Relaxed structures: P-4m2 HgCdTe2(001) [zincblende (100)] on P21/c HfO2(11-1)

4 cells of HgCdTe2(001) on 2 of HfO2(11-1), with [1-10] along [101]; the film is strained by +3.1% and −0.5% in the plane and −1.9% along its normal. The learned potential PET-MAD placed the film on the substrate, for up to three pairs of terminations. DFT then relaxed up to 6 Å on each side of the interface, with the rest of the substrate held and the rest of the film rigid, and the same atoms of each slab alone.

The strained slab of P-4m2 HgCdTe2(001) [zincblende (100)] alone (16 Cd, 16 Hg and 32 Te atoms), relaxed in r2SCAN+rVV10:
64
Lattice="6.7011 0 0 -0.268 13.0119 0 0 0 36" pbc="T T F"
Hg 1.943 4.402 6.578
Hg 1.812 10.909 6.579
Te 0.08 2.541 6.691
Te 3.807 6.265 6.694
Te -0.054 9.048 6.688
Te 3.675 12.771 6.695
Cd 2.006 1.146 8.345
Cd 5.288 4.398 8.331
Cd 1.872 7.653 8.344
Cd 5.155 10.904 8.332
Te 3.647 2.778 9.97
Te 0.244 6.006 9.966
Te 3.513 9.284 9.97
Te 0.109 12.513 9.969
Hg 5.365 1.138 11.556
Hg 1.947 4.391 11.556
Hg 5.231 7.644 11.556
Hg 1.813 10.897 11.556
Te 0.304 2.765 13.196
Te 3.587 6.019 13.196
Te 0.17 9.271 13.196
Te 3.453 12.524 13.196
Cd 2.011 1.139 14.769
Cd 5.295 4.391 14.769
Cd 1.877 7.644 14.769
Cd 5.161 10.897 14.769
Te 3.655 2.764 16.397
Te 0.237 6.017 16.397
Te 3.521 9.27 16.397
Te 0.103 12.523 16.397
Hg 5.365 1.138 17.986
Hg 1.947 4.391 17.986
Hg 5.231 7.644 17.986
Hg 1.813 10.897 17.986
Te 0.304 2.765 19.626
Te 3.587 6.019 19.626
Te 0.17 9.271 19.626
Te 3.453 12.524 19.626
Cd 2.011 1.139 21.198
Cd 5.295 4.391 21.198
Cd 1.877 7.644 21.198
Cd 5.161 10.897 21.198
Te 3.655 2.764 22.826
Te 0.237 6.017 22.826
Te 3.521 9.27 22.826
Te 0.103 12.523 22.826
Hg 5.365 1.138 24.415
Hg 1.947 4.391 24.415
Hg 5.231 7.644 24.415
Hg 1.813 10.897 24.415
Te 0.306 2.75 26.058
Te 3.595 6.025 26.059
Te 0.172 9.256 26.058
Te 3.461 12.531 26.059
Cd 2.016 1.134 27.646
Cd 5.306 4.392 27.623
Cd 1.882 7.64 27.646
Cd 5.171 10.898 27.623
Te 3.469 2.963 29.326
Te 0.432 5.816 29.337
Te 3.335 9.469 29.326
Te 0.298 12.321 29.337
Hg 5.37 1.141 29.422
Hg 5.236 7.647 29.422
